Relaxed structures: amorphous SiO2/HfO2 with an oxide layer of 75% Ta and 25% Te

Each slab has the added oxide between SiO2 below and HfO2 above. Learned potentials melted, quenched and relaxed it. DFT then relaxed only its middle, for up to 12 steps.

A slab (Hf24O115Si24Ta6Te2), relaxed in r2SCAN:
171
Lattice="10.5 0 0 0 10.5 0 0 0 30" pbc="T T F"
O 7.79 6.24 5.316
O 10.41 6.859 5.306
O 4.939 6.402 5.368
O 6.233 4.165 5.541
O 9.533 4.225 5.647
O 2.525 7.428 5.691
O 0.733 9.463 5.678
O 2.498 0.951 5.856
O 7.831 2.153 5.938
Si 6.339 5.727 5.871
Si 9.263 5.832 5.899
O 10.414 1.648 5.963
Si 0.988 7.881 6.027
O 5.089 1.95 6.1
Si 1.001 0.464 6.304
Si 6.422 2.822 6.409
Si 9.294 2.764 6.372
Si 3.802 6.824 6.483
Si 3.625 1.691 6.768
O 2.949 3.075 7.255
O 4.55 7.909 7.448
O 3.467 5.588 7.517
O 6.349 5.993 7.478
O 9.305 6.053 7.523
O 0.857 7.606 7.629
O 0.977 0.293 7.91
O 1.061 4.887 7.866
O 3.947 0.714 8.001
O 9.174 3.035 7.996
O 6.599 3.22 7.996
O 7.126 8.416 7.953
Si 2.572 4.368 8.129
Si 5.906 7.375 8.183
Si 0.24 6.236 8.259
O 9.079 9.995 8.642
O 6.504 0.295 8.746
Si 7.905 3.385 8.973
Si 7.565 9.588 8.972
Si 4.919 0.308 9.239
Si 0.091 10.338 9.161
O 5.656 7.005 9.736
O 2.761 4.414 9.752
O 0.544 6.316 9.873
O 4.656 9.317 9.851
O 8.008 2.169 10.039
O 7.98 4.675 10.081
O 0.952 9.287 10.065
O 10.364 0.982 10.223
O 4.494 1.268 10.44
O 7.186 9.036 10.462
Te 2.257 6.03 10.691
Si 5.702 8.348 10.66
Si 9.31 1.927 10.952
O 10.315 3.189 11.103
O 9.649 8.094 11.325
Si 0.468 8.966 11.587
Si 7.99 5.098 11.752
Si 4.401 1.497 12.049
O 7.68 6.696 12.024
O 1.568 5.088 12.089
O 5.267 8 12.14
O 5.049 2.936 12.197
O 8.673 1.332 12.303
Si 0.262 4.074 12.368
O 1.703 8.21 12.372
O 9.479 5.019 12.492
O 2.839 1.577 12.578
Si 8.696 7.808 12.624
O 7.027 4.26 12.677
O 10.496 10.113 12.655
O 5.151 0.335 12.915
O 7.961 9.282 13.028
Si 9.014 0.075 13.256
O 0.889 3.157 13.514
O 9.719 7.561 13.826
Hf 5.409 9.061 13.77
Si 2.382 2.517 13.857
Ta 5.467 3.877 13.861
O 3.506 3.656 14.11
Te 1.746 8.774 14.326
O 3.59 8.64 14.4
O 5.548 5.579 14.608
O 9.048 0.544 14.765
O 2.188 1.565 15.157
O 6.043 2.745 15.175
O 1.327 7.225 15.213
O 6.253 8.233 15.303
O 8.234 6.228 15.512
Ta 9.785 7.124 15.844
Ta 6.309 6.512 16.26
O 9.406 8.843 16.353
O 1.194 3.883 16.478
Hf 9.086 0.279 16.735
Ta 2.026 2.44 16.917
O 3.88 2.926 17.077
O 6.851 4.717 17.119
Hf 5.872 2.993 17.226
O 4.63 6.343 17.187
O 0.272 1.127 17.261
O 7.44 1.284 17.326
O 10.486 6.484 17.452
O 7.208 7.218 17.776
O 1.814 2.126 18.9
O 9.09 10.106 18.913
O 5.751 1.961 19.002
O 5.46 4.434 19.043
O 2.111 4.682 19.017
Hf 3.86 5.824 18.974
O 6.167 9.879 18.998
O 1.579 10.007 18.98
O 9.1 2.026 19.212
O 9.066 5.027 19.245
Hf 7.137 5.845 19.22
Hf 0.526 5.953 19.287
Ta 0.341 0.94 19.405
Ta 7.297 0.886 19.373
O 2.407 7.19 19.424
O 5.263 6.953 19.852
O 7.63 7.518 20.43
O 0.131 7.601 20.399
Hf 5.734 8.742 20.538
Hf 1.999 8.836 20.473
Hf 2.187 3.354 20.63
Hf 9.066 3.515 20.639
Hf 9.072 8.819 20.61
Hf 5.431 3.228 20.696
O 0.394 2.222 20.89
O 3.769 2.206 20.884
O 7.3 2.186 20.875
O 3.864 9.48 20.943
O 0.366 4.769 21.049
O 3.812 4.793 21.029
O 7.276 4.727 21.06
O 0.263 10.146 21.059
O 7.426 10.112 21.084
O 2.088 3.627 22.721
O 5.586 3.626 22.721
O 9.087 3.626 22.722
O 2.085 8.876 22.722
O 5.588 8.876 22.724
O 9.087 8.876 22.724
O 2.088 0.901 22.917
O 5.59 0.901 22.917
O 9.087 0.9 22.922
O 9.088 6.149 22.921
O 2.091 6.152 22.914
O 5.587 6.151 22.918
Hf 0.339 5.037 23.205
Hf 3.838 5.037 23.206
Hf 7.336 5.038 23.206
Hf 0.338 10.287 23.209
Hf 3.838 10.288 23.206
Hf 7.337 10.287 23.211
Hf 2.089 2.374 24.304
Hf 5.588 2.372 24.304
Hf 9.088 2.372 24.306
Hf 2.089 7.621 24.304
Hf 5.587 7.622 24.307
Hf 9.089 7.622 24.307
O 0.339 1.224 24.731
O 3.839 1.225 24.731
O 7.337 1.225 24.735
O 0.339 3.664 24.675
O 3.838 3.665 24.677
O 7.334 3.664 24.677
O 0.341 6.472 24.73
O 3.839 6.474 24.733
O 7.336 6.475 24.731
O 0.338 8.912 24.679
O 3.834 8.915 24.676
O 7.337 8.914 24.682

A slab (Hf24O115Si24Ta6Te2), relaxed in r2SCAN:
171
Lattice="10.5 0 0 0 10.5 0 0 0 30" pbc="T T F"
O 7.074 5.351 5.337
O 8.519 3.264 5.407
O 4.987 6.878 5.496
O 9.658 9.838 5.528
O 0.181 1.954 5.676
O 0.359 4.674 5.688
O 10.15 7.222 5.699
O 5.812 2.971 5.775
O 3.707 4.437 5.811
O 2.232 6.563 5.766
O 7.643 7.976 5.777
Si 7.146 3.866 6.005
Si 6.57 6.749 5.987
Si 9.993 3.36 6.099
Si 3.713 6.039 6.159
Si 9.18 8.419 6.204
Si 0.029 0.477 6.327
Si 0.732 6.16 6.268
O 3.584 1.677 6.42
Si 4.358 3.107 6.508
O 1.559 10.446 6.536
Si 2.772 0.63 7.378
O 7.267 3.893 7.63
O 6.54 6.491 7.575
O 9.819 3.483 7.71
O 9.779 0.637 7.772
O 3.912 6.239 7.763
O 9.44 8.628 7.823
O 0.684 6.24 7.898
O 3.672 9.899 7.98
O 4.418 3.445 8.079
O 2.139 1.494 8.606
Si 8.556 4.02 8.585
Si 5.299 6.483 8.587
Si 9.726 9.904 8.848
O 8.817 5.601 8.908
Si 10.262 6.177 9.239
O 5.144 7.96 9.211
Si 4.237 9.282 9.43
Si 4.422 3.918 9.599
O 5.343 5.271 9.689
O 8.461 10.094 9.829
O 0.581 10.167 9.751
Si 1.422 1.073 9.971
O 8.521 3.267 10.03
O 2.865 4.117 9.953
O 0.395 4.955 10.085
O 2.321 6.641 10.194
O 10.037 7.447 10.25
O 0.465 2.29 10.353
O 2.968 9.004 10.391
O 5.174 10.174 10.422
Si 1.887 5.161 10.629
O 4.802 2.748 10.661
O 2.612 1.056 11.07
Si 9.611 2.726 11.119
Si 2.55 7.764 11.332
Si 8.504 10.414 11.426
Si 3.798 1.992 11.712
O 9.068 1.365 11.769
Si 10.114 7.856 11.839
Si 5.516 10.228 12.034
O 9.408 9.271 12.096
O 7.087 10.413 12.117
O 1.791 5.1 12.216
O 1.183 8.094 12.155
O 10.092 3.621 12.393
O 3.624 7.259 12.383
O 4.713 1.012 12.604
O 3.033 2.959 12.742
O 9.407 6.792 12.843
O 5.242 9.064 13.116
Ta 1.306 3.577 13.282
O 0.957 1.794 13.886
Te 1.847 0.091 14.16
Ta 4.299 7.754 14.155
Si 8.714 6.73 14.33
O 4.459 5.828 14.467
O 7.329 5.968 14.454
O 2.805 8.572 14.783
O 0.209 9.954 14.758
O 1.572 4.531 14.866
O 8.57 8.275 14.854
O 9.794 5.985 15.339
O 6.219 3.571 15.422
Ta 5.827 5.41 15.729
O 2.574 0.803 15.758
O 8.394 0.947 15.766
O 5.428 7.701 15.783
Ta 9.16 9.689 15.93
O 5.473 1.143 16.229
Te 0.974 5.765 16.154
Ta 7.118 2.19 16.506
O 8.254 3.737 16.845
O 4.603 4.844 17.107
Ta 3.888 0.66 17.172
O 0.535 4.372 17.24
O 10.378 9.222 17.249
O 7.681 9.307 17.236
O 6.881 6.277 17.271
O 4.238 9.4 17.34
Hf 5.89 8.257 17.712
O 7.049 1.961 18.36
Hf 8.056 4.853 18.375
O 4.493 1.942 18.505
O 2.337 0.589 18.56
O 9.702 6.069 18.694
O 9.607 0.76 18.809
O 2.382 3.243 18.851
O 2.534 5.668 18.893
Hf 4.147 4.249 18.956
Hf 0.761 9.937 18.967
Hf 8.031 9.91 19.195
O 6.048 10.085 19.161
Hf 0.791 4.464 19.309
O 6.235 4.741 19.345
O 4.728 7.455 19.261
O 9.313 3.604 19.493
O 7.413 7.862 19.553
O 1.75 8.389 19.588
O 9.66 8.971 20.042
Hf 5.762 1.416 20.134
Hf 2.672 1.81 20.323
Hf 2.822 6.992 20.29
Hf 6.125 6.476 20.413
Hf 9.499 7.056 20.395
Hf 9.714 1.909 20.455
O 4.396 2.981 20.631
O 0.862 0.517 20.802
O 7.83 0.782 20.8
O 0.917 3.028 20.76
O 0.812 5.957 20.825
O 4.192 0.42 20.895
O 4.307 5.625 20.912
O 8.001 5.765 20.911
O 2.589 1.689 22.519
O 6.094 1.685 22.519
O 9.592 1.688 22.522
O 2.589 6.939 22.521
O 6.094 6.936 22.516
O 9.595 6.937 22.516
O 2.592 4.41 22.715
O 6.092 4.408 22.709
O 9.593 4.409 22.718
O 2.591 9.661 22.718
O 6.093 9.658 22.712
O 9.591 9.66 22.713
Hf 0.84 0.275 23.005
Hf 4.343 0.273 23.001
Hf 7.842 0.275 23.003
Hf 0.843 5.525 23.004
Hf 4.342 5.524 23
Hf 7.843 5.523 22.999
Hf 2.592 2.937 24.105
Hf 6.092 2.938 24.102
Hf 9.591 2.937 24.108
Hf 2.591 8.188 24.106
Hf 6.093 8.186 24.102
Hf 9.591 8.187 24.102
O 0.842 1.643 24.479
O 4.341 1.641 24.473
O 7.842 1.642 24.478
O 0.842 4.085 24.532
O 4.343 4.083 24.527
O 7.838 4.085 24.529
O 0.84 6.892 24.479
O 4.344 6.89 24.474
O 7.843 6.892 24.472
O 0.839 9.335 24.53
O 4.343 9.332 24.528
O 7.841 9.334 24.529

A slab (Hf24O115Si24Ta6Te2), relaxed in r2SCAN:
171
Lattice="10.5 0 0 0 10.5 0 0 0 30" pbc="T T F"
O 1.726 0.815 5.42
O 8.563 4.352 5.473
O 9.904 9.843 5.541
O 4.494 1.259 5.618
O 8.873 7.211 5.553
O 7.326 1.817 5.744
O 9.898 2.016 5.778
O 2.766 3.223 5.801
O 5.592 3.574 6.025
Si 0.227 0.651 6.082
Si 2.967 1.622 6.112
Si 8.208 5.837 6.129
O 6.58 5.995 6.082
Si 8.563 2.838 6.159
Si 5.797 2.002 6.286
O 1.761 5.754 6.305
Si 9.53 8.482 6.368
Si 2.728 4.519 6.754
Si 5.654 4.928 6.89
O 0.451 7.987 6.922
O 4.114 5.325 7.016
Si 1.43 6.865 7.456
O 8.553 8.902 7.582
O 0.432 0.506 7.697
O 2.876 1.287 7.706
O 8.64 5.703 7.7
O 8.455 3.114 7.773
O 5.712 1.647 7.857
O 2.737 7.598 8.087
O 2.188 3.916 8.17
O 6.353 4.644 8.336
Si 7.969 4.474 8.547
Si 1.719 0.686 8.681
O 0.811 6.047 8.709
O 6.681 10.021 8.999
Si 8.082 9.222 9.079
O 2.498 9.888 9.202
Si 5.979 0.974 9.298
Si 1.523 4.765 9.406
Si 2.555 8.338 9.55
O 7.636 7.707 9.57
O 9.362 9.635 9.93
O 1.414 1.496 10.028
O 8.469 4.992 9.992
O 7 1.979 10.128
O 4.723 0.807 10.349
O 0.495 3.838 10.266
O 1.132 8.107 10.29
O 2.69 5.251 10.432
Si 8.241 6.552 10.518
O 3.704 7.934 10.61
Si 10.272 8.67 10.913
Si 1.078 2.589 11.169
O 9.475 7.289 11.278
O 7.055 6.204 11.532
Si 7.248 2.028 11.722
Si 4.646 0.461 11.971
O 2.315 3.225 11.985
Si 2.916 4.731 11.972
O 0.059 9.782 12.028
O 8.364 0.949 12.121
O 5.103 9.426 12.142
Si 4.1 8.162 12.175
O 0.141 1.918 12.285
O 4.492 4.533 12.314
O 5.902 1.405 12.534
O 7.151 3.47 12.473
Si 9.843 0.574 12.701
Ta 6.08 5.528 12.918
O 2.108 5.775 12.941
O 4.901 6.973 12.895
O 3.432 0.701 12.974
O 2.799 8.29 13.128
Si 1.881 7.136 13.84
O 0.43 7.887 13.98
O 9.761 0.064 14.236
Ta 6.151 2.667 14.225
O 7.246 6.548 14.157
O 6 4.515 14.642
O 1.807 2.055 14.784
Ta 3.236 0.814 15.028
O 4.513 2.267 14.984
O 7.483 1.96 15.053
O 2.198 6.718 15.385
Ta 0.089 9.241 15.358
O 1.779 9.861 15.509
O 4.772 10.195 15.453
Te 6.714 6.32 15.971
O 0.384 4.508 16.07
O 7.411 8.092 16.344
O 10.386 7.573 16.5
O 10.107 1.761 16.602
Hf 1.314 2.77 16.551
O 8.127 5.341 16.678
Ta 1.098 6.023 16.834
O 3.004 1.405 16.945
Hf 5.951 9.617 16.954
O 9.513 9.745 16.992
O 2.609 4.521 17.21
O 4.727 7.98 17.21
O 7.168 0.88 17.392
Te 4.497 4.378 17.747
Ta 8.954 1.024 17.857
Hf 8.83 7.94 18.055
O 10.136 5.864 18.287
O 1.979 6.787 18.449
O 6.539 3.605 18.482
O 4.721 10.16 18.5
O 1.439 2.501 18.638
Hf 3.481 8.197 18.683
O 7.286 9.234 18.656
Hf 8.333 4.638 18.781
O 2.144 9.799 18.801
O 9.185 2.767 18.882
O 7.507 6.537 18.881
Hf 3.093 1.16 19.023
O 4.576 5.788 19.011
O 4.127 3.084 19.083
O 9.789 0.348 19.456
O 10.003 8.111 19.682
Hf 0.668 6.307 20.133
Hf 5.917 2.681 20.241
Hf 0.398 3.033 20.242
O 4.706 8.147 20.222
Hf 0.708 9.719 20.249
Hf 6.032 9.872 20.193
Hf 6.066 6.555 20.29
O 9.692 4.739 20.398
O 4.597 1.102 20.45
O 7.138 1.133 20.633
O 1.717 4.575 20.634
O 1.721 1.112 20.705
O 6.913 4.615 20.702
O 1.842 8 20.75
O 7.111 8.169 20.864
O 0.648 2.854 22.357
O 5.898 2.854 22.363
O 0.646 6.356 22.358
O 5.896 6.357 22.363
O 0.645 9.854 22.358
O 5.894 9.855 22.364
O 3.177 2.855 22.557
O 8.425 2.856 22.56
O 3.175 6.355 22.557
O 8.423 6.358 22.561
O 3.173 9.856 22.558
O 8.423 9.856 22.561
Hf 2.062 1.106 22.841
Hf 7.312 1.106 22.849
Hf 2.064 4.604 22.842
Hf 7.313 4.606 22.847
Hf 2.061 8.105 22.842
Hf 7.31 8.107 22.85
Hf 4.648 2.854 23.947
Hf 9.9 2.855 23.945
Hf 4.646 6.354 23.947
Hf 9.899 6.356 23.945
Hf 4.645 9.855 23.948
Hf 9.899 9.855 23.945
O 0.694 1.106 24.313
O 5.943 1.105 24.32
O 0.695 4.603 24.312
O 5.943 4.605 24.317
O 0.694 8.106 24.316
O 5.942 8.105 24.322
O 3.501 1.106 24.37
O 8.754 1.106 24.373
O 3.502 4.605 24.371
O 8.755 4.608 24.372
O 3.501 8.105 24.369
O 8.754 8.107 24.374

A slab (Hf24O115Si24Ta6Te2), relaxed in r2SCAN:
171
Lattice="10.5 0 0 0 10.5 0 0 0 30" pbc="T T F"
O 0.976 9.902 5.444
O 9.453 1.031 5.452
O 2.692 1.472 5.464
O 3.424 9.337 5.637
O 3.265 4.152 5.686
O 4.354 6.725 5.71
O 9.105 8.671 5.65
O 8.498 3.562 5.833
Si 9.963 10.041 5.963
O 0.69 3.065 6.082
O 5.934 4.643 6.122
Si 2.359 10.477 6.059
Si 9.647 2.476 6.247
Si 2.338 2.895 6.214
O 8.193 6.123 6.177
Si 4.397 5.188 6.325
Si 4.208 8.184 6.457
Si 7.524 4.675 6.561
O 5.645 8.907 6.735
Si 8.807 7.499 6.783
O 10.143 7.243 7.647
O 9.979 10.101 7.585
O 2.252 0.192 7.691
O 9.347 2.107 7.81
O 2.799 2.696 7.771
O 3.351 7.867 7.81
O 7.481 0.161 7.937
O 3.961 5.355 7.893
O 7.769 8.031 7.89
Si 6.704 9.219 7.92
O 7.533 4.379 8.148
Si 9.003 0.622 8.367
Si 2.952 1.328 8.635
Si 3.072 6.487 8.645
O 1.5 6.109 8.778
O 4.458 0.77 8.899
Si 0.331 7.181 9.078
O 5.869 9.011 9.259
Si 7.552 4.165 9.781
O 1.069 8.416 9.87
O 8.803 0.714 9.975
O 2.182 1.599 10.036
O 6.906 2.695 10.016
O 9.618 6.711 10.02
Si 5.058 10.186 9.997
O 3.805 6.681 10.051
O 9.048 4.014 10.382
Si 7.466 1.342 10.727
O 6.762 5.253 10.771
O 6.158 0.422 10.891
O 4.047 9.302 10.905
O 1.011 3.812 11.066
Si 2.096 2.622 11.309
Si 3.927 7.708 11.273
O 3.578 3.293 11.423
Si 1.262 8.57 11.509
Si 9.381 6.98 11.596
Si 10.046 4.149 11.655
O 7.844 7.397 11.817
Si 6.641 6.341 12.024
O 2.49 7.614 12.025
O 1.555 10.035 12.028
O 5.222 7.143 12.077
O 10.324 8.149 12.124
O 7.913 1.566 12.224
O 9.855 5.619 12.312
O 1.706 1.926 12.698
O 9.717 3.225 12.922
Te 4.696 3.804 12.902
Si 8.807 2.016 13.464
O 6.843 5.766 13.531
O 4.837 2.076 13.587
Ta 1.121 0.386 13.717
O 9.826 0.856 13.945
O 3.267 4.458 13.95
O 0.781 9.051 14.448
O 6.998 0.173 14.565
O 7.821 2.486 14.617
O 5.715 4.018 14.969
O 8.272 8.334 14.985
Si 6.805 5.263 15.117
O 2.071 0.875 15.189
Ta 6.078 1.844 15.176
Te 6.469 9.01 15.258
O 8.358 4.86 15.498
O 4.732 0.401 15.675
O 1.152 4.692 15.749
Ta 10.035 8.416 15.685
Ta 2.986 4.443 15.869
O 6.33 6.311 16.232
O 10.401 6.779 16.494
O 3.226 2.743 16.552
Ta 9.888 4.731 16.581
O 3.769 5.842 16.717
Ta 3.245 0.714 16.813
O 6.192 2.349 16.901
O 6.706 9.532 16.982
O 10.114 9.639 16.989
O 2.381 9.629 17.128
O 10.173 2.99 17.174
Hf 5.394 6.12 18.171
O 9.464 5.23 18.345
O 4.495 0.751 18.403
O 4.588 8.051 18.445
O 2.004 1.125 18.527
O 4.421 4.205 18.514
Hf 0.909 9.607 18.648
O 6.879 4.518 18.698
O 1.565 4.45 18.816
O 6.993 7.665 18.832
O 1.918 7.759 18.786
O 7.02 0.928 18.926
Hf 5.845 2.732 18.901
Hf 6.014 9.521 18.923
Hf 0.599 2.559 18.985
Hf 0.569 6.329 19.277
O 10.005 8.203 19.284
O 10.128 0.615 19.355
O 9.54 2.921 20.137
O 4.378 6.119 20.078
Hf 3.329 0.867 20.234
Hf 3.217 4.373 20.154
Hf 8.28 4.564 20.188
Hf 3.398 7.904 20.154
Hf 8.421 1.089 20.271
Hf 8.334 7.72 20.291
O 4.413 2.575 20.398
O 4.562 9.671 20.447
O 1.939 9.726 20.546
O 7.47 9.618 20.619
O 1.877 2.595 20.673
O 7.119 2.765 20.678
O 9.663 6.076 20.661
O 1.946 6.137 20.756
O 7.135 6.119 20.822
O 3.089 0.908 22.365
O 8.34 0.907 22.367
O 3.089 4.402 22.363
O 8.338 4.404 22.368
O 3.088 7.907 22.36
O 8.337 7.905 22.366
O 0.561 0.91 22.561
O 5.811 0.903 22.555
O 0.559 4.406 22.559
O 5.811 4.4 22.56
O 0.56 7.907 22.561
O 5.81 7.901 22.557
Hf 1.679 2.658 22.849
Hf 6.929 2.652 22.848
Hf 1.674 6.156 22.845
Hf 6.925 6.152 22.849
Hf 1.676 9.658 22.847
Hf 6.926 9.653 22.848
Hf 4.343 0.901 23.948
Hf 4.34 4.399 23.949
Hf 4.338 7.901 23.946
Hf 9.592 0.907 23.952
Hf 9.591 4.404 23.952
Hf 9.588 7.905 23.951
O 3.048 2.656 24.324
O 8.297 2.655 24.325
O 3.044 6.157 24.316
O 8.293 6.158 24.323
O 3.045 9.653 24.32
O 8.295 9.655 24.323
O 5.49 2.648 24.374
O 0.24 2.658 24.378
O 5.485 6.15 24.372
O 0.236 6.154 24.374
O 0.237 9.657 24.372
O 5.487 9.652 24.37

A slab (Hf24O115Si24Ta6Te2), relaxed in r2SCAN:
171
Lattice="10.5 0 0 0 10.5 0 0 0 30" pbc="T T F"
O 9.097 1.572 5.289
O 8.231 4.339 5.377
O 7.171 6.848 5.379
O 8.261 9.441 5.434
O 0.413 10.182 5.678
Si 9.341 0.075 5.94
O 5.529 4.785 6.049
O 3.192 10.084 6.03
Si 8.939 3.014 6.08
Si 7.1 5.345 6.059
Si 7.196 8.347 6.066
O 5.653 8.899 6.084
O 5.599 0.946 6.263
O 2.897 3.779 6.502
O 10.487 3.394 6.591
Si 4.717 10.113 6.65
Si 1.708 10.411 6.661
O 1.726 1.472 7.1
O 7.702 2.66 7.104
Si 4.393 4.19 7.107
Si 1.526 3.075 7.165
Si 6.295 1.896 7.401
O 9.164 0.213 7.557
O 7.541 5.536 7.619
O 7.702 8.119 7.596
O 5.116 2.912 7.803
O 1.435 9.415 7.918
O 4.138 5.215 8.34
O 4.487 10.1 8.259
O 6.744 0.899 8.593
Si 7.386 6.855 8.562
O 1.603 3.578 8.699
Si 8.28 0.438 8.878
O 5.848 6.997 9.061
O 9.062 1.694 9.466
Si 1.526 10.053 9.453
O 1.327 1.159 9.733
Si 4.804 5.901 9.668
O 8.357 7.007 9.835
Si 4.337 10.402 9.826
O 8.216 9.68 9.925
O 4.207 1.494 10.07
Si 1.371 2.757 10.088
O 2.93 9.663 10.152
O 0.401 9.27 10.253
O 3.592 6.518 10.551
O 5.751 5.01 10.671
Si 8.302 8.314 10.816
Si 9.072 2.432 10.872
O 10.498 3.224 10.855
O 7.702 3.282 10.944
O 5.408 9.937 10.915
O 2.586 3.15 11.104
Si 3.853 2.202 11.48
Si 6.42 3.94 11.69
O 7.021 8.183 11.809
Si 0.435 8.807 11.805
O 9.467 8.155 11.918
O 9.122 1.278 12.004
O 5.185 2.936 12.048
Si 3.032 7.03 11.993
O 1.559 7.67 11.975
O 4.048 8.193 12.506
O 3.326 1.094 12.551
Ta 5.656 9.129 12.649
O 0.516 10.083 12.784
O 7.114 4.444 13.096
O 3 5.795 13.055
Ta 10.067 1.066 13.649
O 5.918 0.257 13.709
Si 2.784 1.029 14.089
O 8.989 2.685 14.141
O 1.292 1.706 14.159
O 5.987 8.201 14.305
Si 7.718 3.655 14.398
O 2.723 9.952 14.577
Si 3.272 5.875 14.661
O 4.874 5.786 14.867
O 9.298 10.425 14.867
O 3.857 1.822 14.99
O 6.391 2.927 15.066
O 2.714 7.363 15.105
Ta 5.631 1.068 15.425
O 2.511 4.686 15.495
Te 6.186 6.972 15.72
O 7.977 4.524 15.762
Te 3.199 8.907 16.157
O 4.757 10.128 16.246
O 7.354 0.949 16.334
O 7.468 8.644 16.605
O 4.781 7.755 16.749
Ta 8.639 9.987 16.652
O 0.756 2.36 17.133
Ta 6.799 3.622 17.087
Ta 1.649 4.003 17.085
O 10.254 9.112 17.122
O 5.365 2.241 17.223
O 0.379 5.314 17.218
O 5.844 5.204 17.318
O 8.237 3.337 18.328
O 3.033 4.18 18.408
O 8.946 0.246 18.567
O 3.797 0.054 18.911
O 9.079 7.263 18.916
O 6.324 0.068 19.008
O 1.017 0.215 19.025
Hf 10.346 1.862 19.037
O 1.133 7.32 19
O 3.816 7.251 19.02
Hf 10.363 5.727 19.145
O 6.313 7.234 19.066
Hf 10.346 8.943 19.132
Hf 5.075 1.675 19.167
O 5.896 3.644 19.196
O 0.637 3.755 19.203
Hf 5.026 5.597 19.249
Hf 5.035 8.903 19.378
O 3.517 2.111 20.389
Hf 7.572 3.637 20.421
O 8.777 5.273 20.403
Hf 2.423 0.213 20.473
Hf 7.731 0.208 20.456
O 8.851 1.985 20.498
Hf 2.297 3.763 20.456
Hf 2.467 7.24 20.527
Hf 7.733 7.195 20.458
O 8.867 9.042 20.614
O 3.575 5.36 20.691
O 3.637 8.978 20.846
O 6.306 1.849 20.905
O 1.052 1.93 20.889
O 6.315 5.483 20.915
O 1.042 5.57 20.908
O 1.108 8.982 20.921
O 6.348 8.944 20.964
O 2.222 0.207 22.585
O 7.474 0.215 22.592
O 2.225 3.711 22.587
O 7.475 3.705 22.592
O 2.224 7.209 22.59
O 7.474 7.209 22.591
O 4.947 0.211 22.781
O 10.195 0.209 22.781
O 4.947 3.708 22.785
O 10.197 3.711 22.783
O 4.948 7.209 22.786
O 10.195 7.21 22.785
Hf 0.811 1.96 23.067
Hf 6.064 1.96 23.077
Hf 0.812 5.461 23.073
Hf 6.061 5.458 23.075
Hf 0.812 8.96 23.071
Hf 6.061 8.961 23.073
Hf 3.475 0.208 24.171
Hf 8.727 0.209 24.175
Hf 3.475 3.707 24.173
Hf 8.727 3.708 24.176
Hf 3.476 7.208 24.174
Hf 8.726 7.209 24.175
O 2.181 1.96 24.541
O 2.181 5.46 24.548
O 7.432 5.461 24.548
O 2.181 8.963 24.546
O 7.431 8.963 24.546
O 4.622 1.957 24.599
O 7.432 1.962 24.555
O 9.875 1.958 24.596
O 4.622 5.458 24.599
O 9.873 5.459 24.599
O 4.622 8.959 24.596
O 9.873 8.96 24.599
